Relaxed surfaces of KLi5Nb6O12 (P31m)

Miller indices refer to the conventional cell with roughly a = 5.0 Å, c = 22.1 Å. A slab's termination, or an adsorbate's site, needn't be the most stable one. Unless it was free, the lattice is the bulk crystal's, which may come from another functional.

A (0001) slab (2 K, 10 Li, 12 Nb and 24 O atoms), relaxed in r2SCAN with the first 33 atoms held:
48
Lattice="5.0589 0 0 -2.5295 4.3812 0 0 0 37.7456" pbc="T T F"
O 1.683 0 12.506
O -0.841 1.457 12.506
O 1.688 2.924 12.506
Li 0 0 13.835
Li 2.529 1.46 13.842
Li 0 2.921 13.842
O 3.372 0 15.078
O 0.843 1.461 15.078
O -1.686 2.921 15.078
Nb 1.686 0 16.407
Nb -0.843 1.46 16.407
Nb 1.686 2.921 16.407
O 3.373 0 17.716
O 0.843 1.46 17.716
O -1.686 2.921 17.716
Li 0 0 19.05
Li 2.529 1.46 19.05
Li 0 2.921 19.05
O 1.686 0 20.288
O -0.843 1.46 20.288
O 1.686 2.921 20.288
Nb 3.373 0 21.617
Nb 0.843 1.46 21.617
Nb -1.686 2.921 21.617
O 1.686 0 22.926
O -0.843 1.46 22.926
O 1.686 2.921 22.926
Li 0 0 24.259
Li 2.529 1.46 24.26
Li 0 2.921 24.26
O 3.372 0 25.498
O 0.843 1.461 25.498
O -1.686 2.92 25.498
K 2.529 1.46 7.872
Li 0 0 9.028
O 1.655 0.006 9.885
O 4.226 1.431 9.885
O 1.707 2.945 9.885
Nb 0.848 1.473 11.195
Nb -1.677 2.911 11.195
Nb 0.83 4.378 11.195
Nb 1.683 0.006 26.822
Nb 4.212 1.454 26.822
Nb 1.693 2.921 26.822
O 0.843 1.461 28.058
O -1.685 2.921 28.058
O 0.843 4.38 28.058
K 0 2.921 29.93

A (11-20) slab (10 K, 50 Li, 60 Nb and 120 O atoms), relaxed in r2SCAN with the first 84 atoms held:
240
Lattice="8.7623 0 0 0 22.1856 0 0 0 29.0624" pbc="T T F"
Nb 0 3.281 12.839
O 0 7.162 12.85
O 2.921 7.162 12.85
O 5.842 7.162 12.85
O 0 9.799 12.85
O 2.921 9.799 12.85
O 5.842 9.799 12.85
Nb 0 13.701 12.85
Nb 2.921 13.701 12.85
Nb 5.842 13.701 12.85
O 0 17.582 12.849
O 2.938 20.204 12.84
O 5.824 20.204 12.84
Nb 2.911 3.281 12.855
Nb 5.851 3.281 12.855
O 2.92 17.582 12.85
O 5.842 17.582 12.85
O 0 20.204 12.87
O 1.428 1.958 13.711
O 4.381 1.958 13.656
O 7.334 1.958 13.711
O 1.457 4.589 13.695
O 4.381 4.589 13.689
O 7.305 4.589 13.695
Nb 1.46 8.491 13.693
Nb 4.381 8.491 13.693
Nb 7.302 8.491 13.693
O 1.46 12.372 13.693
O 4.381 12.372 13.693
O 7.302 12.372 13.693
O 1.46 15.009 13.693
O 4.381 15.009 13.693
O 7.302 15.009 13.693
Nb 1.458 18.912 13.694
Nb 4.381 18.912 13.691
Nb 7.304 18.912 13.694
Li 0 1.063 14.536
Li 0 5.919 14.536
Li 2.921 5.925 14.536
Li 5.842 5.925 14.536
Li 0 11.133 14.536
Li 2.921 11.133 14.536
Li 5.842 11.133 14.536
Li 0 16.342 14.536
Li 2.921 16.343 14.536
Li 5.842 16.343 14.536
K 2.921 22.049 14.536
K 5.842 22.049 14.536
Nb 1.47 3.281 15.385
Nb 4.381 3.281 15.368
Nb 7.293 3.281 15.385
O 1.461 7.162 15.379
O 4.381 7.162 15.379
O 7.302 7.162 15.379
O 1.46 9.799 15.379
O 4.381 9.799 15.379
O 7.302 9.799 15.379
Nb 1.46 13.701 15.379
Nb 4.381 13.701 15.379
Nb 7.302 13.701 15.379
O 1.461 17.582 15.379
O 4.381 17.582 15.379
O 7.301 17.582 15.379
O 1.443 20.204 15.369
O 4.381 20.204 15.399
O 7.319 20.204 15.369
O 0 1.958 16.185
O 2.953 1.958 16.241
O 5.809 1.958 16.241
O 0 4.589 16.219
O 2.924 4.589 16.224
O 5.839 4.589 16.224
Nb 0 8.491 16.222
Nb 2.921 8.491 16.222
Nb 5.841 8.491 16.222
O 0 12.372 16.222
O 2.921 12.372 16.222
O 5.842 12.372 16.222
O 0 15.009 16.222
O 2.921 15.009 16.222
O 5.842 15.009 16.222
Nb 0 18.912 16.22
Nb 2.923 18.912 16.223
Nb 5.84 18.912 16.223
Nb 0 3.393 7.868
Nb 2.921 3.351 7.89
Nb 5.842 3.351 7.89
Nb 0 13.691 7.924
Nb 2.921 13.692 7.924
Nb 5.842 13.692 7.924
O 1.43 1.987 8.578
O 4.381 2.004 8.559
O 7.333 1.987 8.578
O 1.468 4.671 8.692
O 4.381 4.654 8.674
O 7.294 4.671 8.692
O 1.461 12.366 8.671
O 4.381 12.366 8.67
O 7.302 12.366 8.671
O 1.46 15.01 8.663
O 4.381 15.011 8.663
O 7.302 15.01 8.663
K 2.781 21.758 8.788
K 5.981 21.758 8.788
Li 0 1.099 9.353
Li 0 5.954 9.643
Li 2.914 5.956 9.636
Li 5.848 5.956 9.636
Li 0 11.044 9.649
Li 2.921 11.044 9.649
Li 5.842 11.044 9.649
Li 0 16.399 9.694
Li 2.916 16.405 9.697
Li 5.846 16.405 9.697
Nb 1.474 3.291 10.32
Nb 4.381 3.292 10.308
Nb 7.289 3.291 10.32
Nb 1.461 13.698 10.344
Nb 4.381 13.699 10.344
Nb 7.302 13.698 10.344
O 1.456 20.165 10.328
O 4.381 20.233 10.339
O 7.307 20.165 10.328
O 1.46 7.184 10.425
O 4.381 7.183 10.423
O 7.302 7.184 10.425
O 1.461 9.802 10.426
O 4.381 9.802 10.426
O 7.302 9.802 10.426
O 1.464 17.585 10.426
O 4.381 17.608 10.411
O 7.298 17.585 10.426
O 0 1.969 11.097
Nb 0 18.932 11.125
Nb 2.925 18.951 11.134
Nb 5.837 18.951 11.134
O 2.95 1.975 11.163
O 5.812 1.975 11.163
O 0 4.584 11.178
O 2.922 4.59 11.187
O 5.84 4.59 11.187
Nb 0 8.492 11.155
Nb 2.921 8.492 11.155
Nb 5.841 8.492 11.155
O 0 12.389 11.182
O 2.921 12.39 11.182
O 5.841 12.39 11.182
O 0 14.995 11.178
O 2.922 14.997 11.178
O 5.841 14.997 11.178
Li 4.381 1.004 11.863
K 1.514 22.094 11.88
K 7.249 22.094 11.88
Li 1.462 5.931 12.008
Li 4.381 5.925 12.005
Li 7.3 5.931 12.008
Li 1.46 11.067 12.023
Li 4.381 11.067 12.023
Li 7.302 11.067 12.023
Li 1.462 16.394 12.034
Li 4.381 16.397 12.032
Li 7.3 16.394 12.034
Li 4.381 5.862 17.049
Li 1.46 11.136 17.049
Li 4.381 11.136 17.049
Li 7.302 11.136 17.049
Li 1.459 16.28 17.037
Li 4.381 16.281 17.038
Li 7.304 16.28 17.037
Li 4.381 1.051 17.093
Li 1.473 5.879 17.051
Li 7.29 5.879 17.051
K 1.489 22.099 17.196
K 7.274 22.099 17.196
Nb 0 3.312 17.899
O 0 7.18 17.886
O 2.922 7.177 17.887
O 5.84 7.177 17.887
O 0 9.796 17.889
O 2.921 9.796 17.889
O 5.841 9.796 17.889
Nb 0 13.688 17.913
Nb 2.921 13.688 17.913
Nb 5.842 13.688 17.913
O 0 17.589 17.895
O 2.924 17.594 17.898
O 5.839 17.594 17.898
Nb 2.915 3.274 17.953
Nb 5.847 3.274 17.953
O 0 20.158 17.969
O 2.93 20.176 17.982
O 5.832 20.176 17.982
O 1.456 4.614 18.641
O 7.306 4.614 18.641
O 1.46 12.375 18.647
O 4.381 12.375 18.647
O 7.302 12.375 18.647
O 1.461 14.993 18.639
O 4.381 14.993 18.639
O 7.302 14.993 18.639
O 4.381 1.94 18.678
O 4.381 4.574 18.662
Nb 1.46 8.491 18.729
Nb 4.381 8.49 18.729
Nb 7.302 8.491 18.729
O 1.403 2.028 18.795
O 7.36 2.028 18.795
Nb 1.46 18.877 18.764
Nb 4.381 18.887 18.76
Nb 7.303 18.877 18.764
Li 0 5.871 19.422
Li 2.912 5.872 19.432
Li 5.85 5.872 19.432
Li 0 11.155 19.422
Li 2.921 11.155 19.422
Li 5.842 11.155 19.422
Li 0 16.211 19.396
Li 2.922 16.213 19.395
Li 5.84 16.213 19.395
Li 0 1.496 19.802
K 2.822 22.137 20.061
K 5.941 22.137 20.061
O 1.46 7.151 20.395
O 4.381 7.15 20.394
O 7.302 7.151 20.395
O 1.461 9.816 20.398
O 4.381 9.815 20.398
O 7.302 9.816 20.398
O 1.46 17.459 20.392
O 4.381 17.464 20.386
O 7.302 17.459 20.392
O 1.454 20.052 20.601
O 4.381 20.083 20.62
O 7.308 20.052 20.601
Nb 0 8.487 21.146
Nb 2.921 8.486 21.146
Nb 5.841 8.486 21.146
Nb 0 18.719 21.212
Nb 2.921 18.712 21.219
Nb 5.841 18.712 21.219

A (0001) slab (2 K, 10 Li, 12 Nb and 24 O atoms), relaxed in r2SCAN with the first 30 atoms held:
48
Lattice="5.0589 0 0 -2.5295 4.3812 0 0 0 36.5464" pbc="T T F"
Li 0 0 12.636
Li 2.529 1.46 12.643
Li 0 2.921 12.643
O 3.372 0 13.879
O 0.843 1.461 13.879
O -1.686 2.921 13.879
Nb 1.686 0 15.208
Nb -0.843 1.46 15.208
Nb 1.686 2.921 15.208
O 3.373 0 16.517
O 0.843 1.46 16.517
O -1.686 2.921 16.517
Li 0 0 17.851
Li 2.529 1.46 17.851
Li 0 2.921 17.851
O 1.686 0 19.089
O -0.843 1.46 19.089
O 1.686 2.921 19.089
Nb 3.373 0 20.418
Nb 0.843 1.46 20.418
Nb -1.686 2.921 20.418
O 1.686 0 21.727
O -0.843 1.46 21.727
O 1.686 2.921 21.727
Li 0 0 23.06
Li 2.529 1.46 23.061
Li 0 2.921 23.061
O 3.372 0 24.299
O 0.843 1.461 24.299
O -1.686 2.92 24.299
Li 0 0 7.777
O 1.641 0 8.772
O -0.82 1.421 8.772
O 1.709 2.96 8.772
Nb 3.343 0 10.028
Nb 0.858 1.486 10.028
Nb -1.672 2.895 10.028
O 1.677 0 11.339
O -0.838 1.452 11.339
O 1.691 2.929 11.339
Nb 1.683 0 25.625
Nb -0.842 1.458 25.625
Nb 1.688 2.924 25.625
O 3.375 0 26.912
O 0.842 1.459 26.912
O -1.687 2.923 26.912
K 2.529 1.46 28.776
K 0 2.921 28.776

A (11-22) slab (10 K, 50 Li, 60 Nb and 120 O atoms), relaxed in r2SCAN with the first 78 atoms held:
240
Lattice="8.7623 0 0 0 22.755 0 0 0 27.8908" pbc="T T F"
O 1.461 7.17 11.912
O 4.381 7.17 11.912
O 7.302 7.17 11.912
O 0 17.892 12.061
O 2.92 17.892 12.062
O 5.842 17.892 12.062
Li 0 1.036 12.446
Nb 0 8.653 12.438
Nb 2.921 8.653 12.438
Nb 5.841 8.653 12.438
Nb 1.458 19.376 12.589
Nb 4.381 19.375 12.586
Nb 7.304 19.376 12.589
Li 1.46 11.417 12.673
Li 4.381 11.417 12.673
Li 7.302 11.417 12.673
K 2.921 22.622 12.712
K 5.842 22.622 12.712
Nb 1.47 3.387 12.78
Nb 4.381 3.384 12.764
Nb 7.293 3.387 12.78
Nb 0 14.108 12.924
Nb 2.921 14.108 12.924
Nb 5.842 14.108 12.924
O 0 4.849 13.302
O 2.924 4.85 13.307
O 5.839 4.85 13.307
O 1.46 15.571 13.455
O 4.381 15.571 13.455
O 7.302 15.571 13.455
Li 1.46 6.339 13.831
Li 4.381 6.333 13.832
Li 7.302 6.339 13.831
O 0 10.304 13.792
O 2.921 10.304 13.792
O 5.842 10.304 13.792
O 0 2.275 13.855
O 2.953 2.288 13.909
O 5.809 2.288 13.909
O 1.443 21.008 13.935
O 7.319 21.008 13.935
O 1.46 12.999 14.042
O 4.381 12.999 14.042
O 7.302 12.999 14.042
Li 0 17.058 13.981
Li 2.921 17.059 13.981
Li 5.842 17.059 13.981
O 4.381 21.015 13.964
O 0 7.732 14.378
O 2.921 7.732 14.378
O 5.842 7.732 14.378
O 1.461 18.454 14.528
O 4.381 18.454 14.527
O 7.301 18.454 14.528
Li 4.381 1.598 14.912
Nb 1.46 9.216 14.905
Nb 4.381 9.216 14.904
Nb 7.302 9.216 14.905
Li 0 11.979 15.139
Li 2.921 11.979 15.139
Li 5.842 11.979 15.139
Nb 0 19.938 15.052
Nb 2.923 19.939 15.055
Nb 5.84 19.939 15.055
K 1.46 0.429 15.179
K 7.302 0.429 15.179
Nb 0 3.946 15.23
Nb 2.911 3.95 15.246
Nb 5.851 3.95 15.246
Nb 1.46 14.67 15.39
Nb 4.381 14.67 15.39
Nb 7.302 14.67 15.39
O 1.457 5.412 15.774
O 4.381 5.411 15.769
O 7.305 5.412 15.774
O 0 16.133 15.922
O 2.921 16.133 15.922
O 5.842 16.133 15.922
K 3.044 20.354 7.039
Nb 1.451 2.425 7.892
Nb 7.292 2.437 7.892
Nb 4.37 2.464 7.861
Nb 0 13.058 8.103
Nb 2.921 13.059 8.103
Nb 5.842 13.059 8.103
O 8.757 3.842 8.405
O 2.904 3.855 8.412
O 5.839 3.86 8.416
O 1.46 14.497 8.549
O 4.381 14.499 8.55
O 7.302 14.497 8.55
O 2.952 1.235 8.832
O 5.782 1.259 8.821
O 8.752 1.27 8.811
O 0 9.106 9.047
O 2.92 9.106 9.047
O 5.842 9.106 9.047
O 1.498 19.735 9.014
O 7.314 19.694 9.048
Li 1.465 5.326 9.054
Li 4.382 5.328 9.063
Li 7.296 5.329 9.056
O 1.461 11.948 9.112
O 4.381 11.949 9.111
O 7.302 11.948 9.112
O 4.371 19.823 9.091
Li 0 16.004 9.247
Li 5.854 16.013 9.247
Li 2.917 16.012 9.252
O 0 6.619 9.553
O 2.921 6.62 9.555
O 5.841 6.621 9.555
Li 4.372 0.425 9.74
O 1.467 17.298 9.72
O 4.381 17.326 9.703
O 7.305 17.288 9.743
K 7.168 22.006 9.702
Nb 1.46 8.077 9.941
Nb 4.381 8.078 9.941
Nb 7.302 8.077 9.941
K 1.466 22.053 9.906
Li 2.92 10.718 10.032
Li 5.843 10.719 10.031
Li 8.761 10.718 10.032
Nb 0 18.759 10.07
Nb 2.928 18.783 10.104
Nb 5.847 18.786 10.077
Nb 2.906 2.841 10.301
Nb 5.845 2.845 10.302
Nb 8.757 2.846 10.293
Nb 1.461 13.561 10.479
Nb 4.381 13.562 10.479
Nb 7.302 13.562 10.48
O 1.456 4.281 10.87
O 4.377 4.276 10.861
O 7.299 4.283 10.871
O 0.001 15.001 11.018
O 2.922 15.004 11.017
O 5.84 15.003 11.017
O 4.378 1.699 11.329
O 1.46 9.723 11.339
O 4.381 9.723 11.339
O 7.302 9.723 11.339
O 1.427 1.721 11.418
O 7.328 1.722 11.414
Li 0.001 5.811 11.37
Li 2.919 5.815 11.371
Li 5.844 5.817 11.372
O 5.848 20.393 11.448
O 8.76 20.394 11.434
Li 1.457 16.531 11.543
Li 4.389 16.535 11.541
O 2.917 20.398 11.46
O 0 12.471 11.58
O 2.921 12.472 11.58
O 5.842 12.472 11.58
Li 7.302 16.532 11.552
O 4.381 2.858 16.346
Li 0 6.844 16.291
Li 2.909 6.863 16.286
Li 5.853 6.863 16.286
O 1.46 10.886 16.255
O 4.381 10.887 16.255
O 7.302 10.886 16.255
O 1.442 2.875 16.397
O 7.32 2.875 16.397
Li 1.46 17.578 16.431
Li 4.381 17.577 16.432
Li 7.302 17.577 16.43
O 0 13.592 16.506
O 2.921 13.592 16.506
O 5.841 13.592 16.506
O 0 21.559 16.482
O 2.928 21.564 16.474
O 5.834 21.564 16.474
O 1.459 8.309 16.821
O 4.381 8.312 16.819
O 7.304 8.309 16.821
O 0 19.023 16.982
O 2.923 19.027 16.983
O 5.84 19.027 16.983
Li 0 2.219 17.38
Nb 0 9.77 17.358
Nb 2.921 9.77 17.357
Nb 5.842 9.77 17.358
Li 1.461 12.498 17.538
Li 4.381 12.498 17.538
Li 7.302 12.498 17.539
Nb 1.458 20.477 17.546
Nb 4.381 20.482 17.533
Nb 7.304 20.477 17.546
Nb 4.381 4.564 17.691
Nb 1.472 4.54 17.753
Nb 7.29 4.54 17.753
Nb 0 15.243 17.852
Nb 2.921 15.244 17.852
Nb 5.841 15.244 17.852
K 2.836 1.11 17.968
K 5.926 1.11 17.968
O 0 5.96 18.143
O 2.924 6.004 18.107
O 5.838 6.004 18.107
O 1.46 16.667 18.281
O 4.381 16.668 18.282
O 7.302 16.667 18.281
Li 1.469 7.374 18.612
Li 4.381 7.373 18.602
Li 7.293 7.374 18.612
O 0 3.406 18.731
O 0 11.433 18.734
O 2.921 11.433 18.734
O 5.842 11.433 18.734
O 2.989 3.544 18.84
O 5.773 3.544 18.84
Li 0 18.031 18.752
Li 2.919 18.04 18.758
Li 5.843 18.04 18.758
O 1.46 14.102 18.869
O 4.381 14.102 18.869
O 7.302 14.102 18.869
O 1.427 22.046 19.097
O 4.381 22.047 19.079
O 7.336 22.046 19.097
O 0 8.797 19.279
O 2.921 8.799 19.28
O 5.841 8.799 19.28
O 1.468 19.448 19.448
O 7.294 19.448 19.448
O 4.381 19.464 19.443
Li 0 13.128 19.66
Li 2.921 13.128 19.66
Li 5.842 13.128 19.66
Nb 1.46 10.246 19.761
Nb 4.381 10.247 19.761
Nb 7.302 10.246 19.761
Li 4.381 3.254 19.993
Nb 0 20.839 19.986
Nb 2.925 20.867 19.985
Nb 5.837 20.867 19.985
K 0 1.529 20.555

A (2-1-11) slab (10 K, 50 Li, 60 Nb and 120 O atoms), relaxed in r2SCAN with the first 108 atoms held:
240
Lattice="8.7623 0 0 4.3812 22.3293 0 0 0 29.5551" pbc="T T F"
O 2.921 6.734 12.066
O 5.842 6.734 12.066
O 8.762 6.734 12.065
O 1.428 1.465 12.332
O 4.381 1.472 12.277
O 7.334 1.465 12.332
Li 4.381 15.951 12.268
Li 7.302 15.952 12.268
Li 10.223 15.952 12.268
O 2.921 9.354 12.364
O 5.842 9.354 12.364
O 8.762 9.354 12.364
O 1.457 4.082 12.614
O 4.381 4.083 12.608
O 7.305 4.082 12.614
Nb 2.921 13.231 12.806
Nb 5.842 13.231 12.806
Nb 8.762 13.231 12.806
K 7.302 21.62 12.914
K 10.223 21.62 12.914
Li 8.762 0.483 13.05
Nb 4.381 7.959 13.054
Nb 7.302 7.959 13.054
Nb 10.223 7.959 13.054
O 5.842 17.087 13.246
O 8.762 17.087 13.245
O 11.683 17.087 13.246
O 4.381 11.815 13.494
O 7.302 11.815 13.494
O 10.223 11.815 13.494
O 5.824 19.693 13.533
O 11.7 19.693 13.533
Li 2.921 5.314 13.601
Li 5.842 5.314 13.601
Li 8.762 5.307 13.6
O 8.762 19.689 13.563
O 4.381 14.435 13.792
O 7.302 14.435 13.792
O 10.223 14.435 13.792
Nb 1.47 2.59 14.145
Nb 4.381 2.592 14.128
Nb 7.293 2.59 14.145
Li 2.921 10.488 14.191
Li 5.842 10.488 14.191
Li 8.762 10.488 14.191
Nb 4.381 18.313 14.232
Nb 7.304 18.313 14.236
Nb 10.221 18.313 14.236
O 1.461 6.447 14.579
O 4.381 6.447 14.579
O 7.302 6.447 14.579
O 2.953 1.179 14.845
O 5.809 1.179 14.845
O 8.762 1.185 14.79
Li 5.842 15.665 14.781
Li 8.762 15.664 14.781
Li 11.683 15.665 14.781
O 4.381 9.068 14.878
O 7.302 9.068 14.878
O 10.223 9.068 14.878
O 2.924 3.795 15.127
O 5.839 3.795 15.127
O 8.762 3.796 15.122
Nb 4.381 12.944 15.32
Nb 7.302 12.944 15.32
Nb 10.223 12.944 15.32
K 5.842 21.334 15.428
K 11.683 21.334 15.428
Li 4.381 0.196 15.563
Nb 2.921 7.672 15.567
Nb 5.841 7.672 15.567
Nb 8.762 7.672 15.567
O 4.381 16.8 15.759
O 7.301 16.8 15.76
O 10.223 16.8 15.76
O 2.921 11.528 16.007
O 5.842 11.528 16.007
O 8.762 11.528 16.007
O 7.319 19.406 16.046
O 10.205 19.406 16.046
Li 1.46 5.028 16.114
Li 4.381 5.021 16.113
Li 7.302 5.028 16.114
O 4.381 19.403 16.076
O 2.921 14.149 16.306
O 5.842 14.149 16.306
O 8.762 14.149 16.306
Nb 8.762 2.306 16.642
Nb 2.911 2.304 16.658
Nb 5.851 2.304 16.658
Li 4.381 10.202 16.704
Li 7.302 10.202 16.704
Li 10.223 10.202 16.704
Nb 5.84 18.026 16.749
Nb 8.762 18.026 16.745
Nb 11.685 18.026 16.749
O 2.921 6.16 17.092
O 5.842 6.16 17.092
O 8.762 6.16 17.092
O 4.381 0.899 17.303
Li 4.381 15.378 17.294
Li 7.302 15.379 17.294
Li 10.223 15.379 17.294
O 1.428 0.892 17.359
O 7.334 0.892 17.359
O 2.921 8.781 17.391
O 5.842 8.781 17.391
O 8.762 8.781 17.391
Nb 2.921 13.798 7.906
Nb 5.842 13.798 7.906
Nb 8.762 13.797 7.906
O 4.381 12.407 8.489
O 7.302 12.407 8.489
O 10.223 12.407 8.489
O 4.381 15.019 8.789
O 7.302 15.018 8.789
O 10.222 15.018 8.789
Nb 1.46 3.14 9.212
Nb 7.303 3.14 9.212
Nb 4.381 3.183 9.195
Li 2.921 10.923 9.331
Li 5.842 10.923 9.331
Li 8.762 10.923 9.331
O 8.762 1.743 9.739
O 1.46 7.141 9.724
O 4.381 7.138 9.726
O 7.302 7.141 9.724
O 2.957 1.728 9.767
O 5.806 1.728 9.767
K 5.967 21.686 9.758
K 11.558 21.686 9.758
O 4.381 9.669 9.959
O 7.302 9.67 9.96
O 10.223 9.67 9.96
Li 5.844 16.278 9.971
Li 8.762 16.274 9.966
Li 11.681 16.278 9.971
O 2.913 4.34 10.133
O 5.849 4.34 10.133
O 8.762 4.329 10.114
Nb 4.381 13.518 10.315
Nb 7.302 13.518 10.315
Nb 10.223 13.518 10.315
Li 4.381 0.751 10.469
Nb 2.921 8.255 10.503
Nb 5.842 8.255 10.503
Nb 8.762 8.256 10.503
O 4.381 17.376 10.829
O 7.298 17.365 10.833
O 10.227 17.365 10.833
Li 1.464 5.661 10.914
Li 4.381 5.662 10.93
Li 7.298 5.661 10.914
O 2.921 12.134 10.994
O 5.841 12.134 10.994
O 8.762 12.134 10.994
O 7.31 19.942 11.063
O 10.215 19.942 11.063
O 4.381 19.974 11.051
O 2.921 14.715 11.291
O 5.841 14.715 11.291
O 8.762 14.714 11.291
Nb 2.907 2.866 11.633
Nb 5.855 2.866 11.633
Nb 8.762 2.866 11.618
Li 4.381 10.676 11.687
Li 7.302 10.676 11.687
Li 10.223 10.676 11.687
Nb 5.836 18.63 11.7
Nb 8.762 18.617 11.689
Nb 11.688 18.63 11.7
O 4.381 3.496 17.627
O 1.451 3.475 17.661
O 7.311 3.475 17.661
Nb 2.921 12.654 17.834
Nb 5.842 12.654 17.834
Nb 8.762 12.654 17.834
Nb 1.46 7.397 18.074
Nb 4.381 7.397 18.074
Nb 7.302 7.397 18.074
K 7.275 21.078 18.08
K 10.25 21.078 18.08
Li 4.381 22.205 18.097
O 5.839 16.534 18.27
O 8.762 16.529 18.267
O 11.686 16.534 18.27
O 4.381 11.271 18.419
O 7.302 11.271 18.419
O 10.223 11.271 18.419
Li 2.913 4.731 18.563
Li 5.85 4.731 18.563
Li 8.762 4.717 18.556
O 5.831 19.089 18.64
O 8.762 19.072 18.625
O 11.693 19.089 18.64
O 4.381 13.873 18.707
O 7.302 13.873 18.707
O 10.223 13.873 18.707
Nb 4.381 2.032 19.15
Li 2.921 9.966 19.058
Li 5.841 9.966 19.058
Li 8.762 9.966 19.058
Nb 1.466 1.982 19.206
Nb 7.296 1.982 19.206
Nb 4.381 17.723 19.272
Nb 7.303 17.712 19.274
Nb 10.222 17.712 19.274
O 1.458 5.879 19.604
O 4.381 5.884 19.604
O 7.305 5.879 19.604
Li 5.84 14.976 19.597
Li 8.762 14.974 19.598
Li 11.685 14.976 19.597
O 8.762 0.579 19.778
O 2.979 0.665 19.911
O 5.784 0.665 19.911
O 4.381 8.56 19.879
O 7.302 8.56 19.879
O 10.222 8.56 19.879
O 2.926 3.262 20.048
O 5.837 3.262 20.048
O 8.762 3.212 20.076
Nb 2.92 7.174 20.512
Nb 5.842 7.174 20.512
Nb 8.762 7.173 20.512
Li 1.462 4.333 20.742
Li 4.381 4.341 20.744
Li 7.3 4.333 20.742
O 4.381 16.128 20.727
O 7.302 16.122 20.732
O 10.223 16.122 20.732
Li 4.381 0.041 20.87
K 5.94 20.801 20.94
K 11.584 20.801 20.94
O 7.308 18.673 21.232
O 10.216 18.673 21.232
O 4.381 18.701 21.255
Nb 5.842 17.271 21.694
Nb 8.762 17.279 21.688
Nb 11.683 17.271 21.694
